Relaxed crystal structures

PoO2 (Fm-3m), relaxed in B3LYP:
{"group": "Fm-3m", "cell": {"a": 5.486}, "sites": [["Po", "4a", 0, 0, 0], ["O", "8c", 0.25, 0.25, 0.25]]}
